Relaxed structures from a DFT study of Sr in place of Ba at the 180° domain wall on (100) in tetragonal BaTiO3

They can include metastable forms and reference structures, such as a clean host or a free molecule. Learned potentials proposed many of the starting structures, and made any amorphous part.

The defect with the wall at one place (Ba35O108SrTi36), relaxed in r2SCAN+rVV10:
180
Lattice="8.3186 0 0 0 7.8106 0 -0.0004 0 35.1627" pbc="T T T"
Ba 4.145 0.02 0.004
Ba 8.305 0.02 0.004
O 2.065 1.971 0.004
O 6.225 1.971 0.004
Ba 4.145 3.925 0.004
Ba 8.305 3.925 0.004
O 2.065 5.877 0.004
O 6.225 5.877 0.004
O 2.116 0.019 1.958
O 6.276 0.019 1.958
O 0.104 1.972 1.964
Ti 1.934 1.972 1.962
O 4.263 1.972 1.964
Ti 6.094 1.972 1.962
O 2.116 3.924 1.958
O 6.276 3.924 1.958
O 0.104 5.877 1.964
Ti 1.934 5.878 1.962
O 4.263 5.877 1.964
Ti 6.094 5.877 1.962
Ba 4.088 0.019 3.916
Ba 8.248 0.019 3.917
O 2.112 1.972 3.917
O 6.272 1.971 3.917
Ba 4.088 3.924 3.916
Ba 8.248 3.924 3.917
O 2.112 5.877 3.917
O 6.272 5.877 3.917
O 2.111 0.02 5.872
O 6.27 0.019 5.872
O 0.105 1.971 5.872
Ti 1.93 1.971 5.872
O 4.263 1.972 5.872
Ti 6.088 1.972 5.872
O 2.111 3.925 5.871
O 6.27 3.924 5.871
O 0.105 5.877 5.872
Ti 1.93 5.877 5.872
O 4.264 5.877 5.872
Ti 6.088 5.877 5.872
Ba 4.088 0.019 7.827
Ba 8.247 0.019 7.826
O 2.114 1.974 7.827
O 6.271 1.972 7.826
Ba 4.087 3.925 7.827
Ba 8.247 3.924 7.825
O 2.114 5.877 7.827
O 6.271 5.875 7.826
O 2.111 0.021 9.78
O 6.268 0.018 9.778
O 0.105 1.975 9.778
Ti 1.93 1.97 9.782
O 4.263 1.972 9.785
Ti 6.088 1.974 9.78
O 2.112 3.926 9.784
O 6.269 3.923 9.782
O 0.105 5.874 9.779
Ti 1.929 5.875 9.782
O 4.263 5.876 9.786
Ti 6.088 5.878 9.781
Ba 4.087 0.019 11.736
Ba 8.248 0.018 11.729
O 2.103 1.971 11.738
O 6.283 1.968 11.732
Ba 4.083 3.924 11.744
Ba 8.25 3.924 11.737
O 2.103 5.881 11.738
O 6.284 5.878 11.732
O 2.109 0.021 13.691
O 6.296 0.018 13.7
O 0.091 1.927 13.72
Ti 1.912 1.956 13.695
O 4.278 1.97 13.687
Ti 6.106 1.964 13.686
O 2.082 3.926 13.688
O 6.285 3.924 13.69
O 0.092 5.922 13.72
Ti 1.912 5.89 13.696
O 4.278 5.879 13.687
Ti 6.106 5.881 13.686
Ba 4.092 0.019 15.627
Sr 8.168 0.018 15.627
O 6.306 1.945 15.627
O 2.118 1.965 15.627
Ba 4.086 3.924 15.627
Ba 8.248 3.923 15.627
O 2.118 5.888 15.627
O 6.307 5.903 15.627
O 0.091 1.928 17.534
O 0.091 5.922 17.534
O 2.108 0.021 17.564
O 6.297 0.019 17.555
Ti 1.912 1.954 17.559
O 4.278 1.97 17.568
Ti 6.106 1.965 17.568
O 2.082 3.927 17.567
O 6.285 3.924 17.565
Ti 1.912 5.888 17.559
O 4.278 5.879 17.568
Ti 6.106 5.882 17.568
Ba 4.088 0.019 19.519
Ba 8.248 0.018 19.526
O 2.102 1.971 19.517
O 6.282 1.969 19.523
Ba 4.084 3.924 19.511
Ba 8.251 3.923 19.518
O 2.102 5.881 19.517
O 6.283 5.879 19.522
O 2.117 0.02 21.478
O 6.274 0.018 21.481
O 0.104 1.975 21.474
Ti 1.935 1.972 21.473
O 4.262 1.972 21.467
Ti 6.093 1.973 21.474
O 2.118 3.925 21.475
O 6.275 3.924 21.476
O 0.104 5.873 21.474
Ti 1.934 5.876 21.473
O 4.263 5.876 21.467
Ti 6.093 5.877 21.474
Ba 4.145 0.02 23.431
Ba 8.304 0.019 23.432
O 2.066 1.973 23.431
O 6.223 1.972 23.432
Ba 4.144 3.925 23.431
Ba 8.304 3.925 23.433
O 2.067 5.876 23.431
O 6.223 5.875 23.432
O 2.014 0.019 25.385
O 6.173 0.018 25.385
Ti 2.197 1.973 25.389
O 4.027 1.972 25.392
Ti 6.355 1.973 25.39
O 8.186 1.971 25.392
O 2.014 3.924 25.386
O 6.174 3.924 25.386
Ti 2.197 5.878 25.389
O 4.027 5.877 25.392
Ti 6.355 5.879 25.39
O 8.186 5.877 25.392
Ba 0.042 0.02 27.344
Ba 4.202 0.02 27.344
O 2.018 1.971 27.344
O 6.177 1.971 27.344
Ba 0.042 3.925 27.344
Ba 4.202 3.925 27.344
O 2.018 5.877 27.344
O 6.177 5.876 27.344
O 2.02 0.018 29.299
O 6.179 0.018 29.299
Ti 2.201 1.974 29.299
O 4.026 1.972 29.299
Ti 6.361 1.974 29.299
O 8.185 1.972 29.299
O 2.02 3.924 29.299
O 6.179 3.923 29.299
Ti 2.201 5.879 29.299
O 4.026 5.877 29.299
Ti 6.361 5.879 29.299
O 8.185 5.877 29.299
Ba 0.042 0.02 31.255
Ba 4.201 0.02 31.255
O 2.018 1.971 31.254
O 6.177 1.971 31.254
Ba 0.042 3.925 31.255
Ba 4.201 3.925 31.255
O 2.018 5.876 31.254
O 6.177 5.876 31.254
O 2.014 0.018 33.213
O 6.173 0.018 33.213
Ti 2.196 1.973 33.209
O 4.027 1.972 33.207
Ti 6.356 1.973 33.209
O 8.186 1.972 33.207
O 2.014 3.924 33.213
O 6.173 3.924 33.213
Ti 2.196 5.878 33.209
O 4.027 5.877 33.207
Ti 6.356 5.879 33.209
O 8.186 5.877 33.207
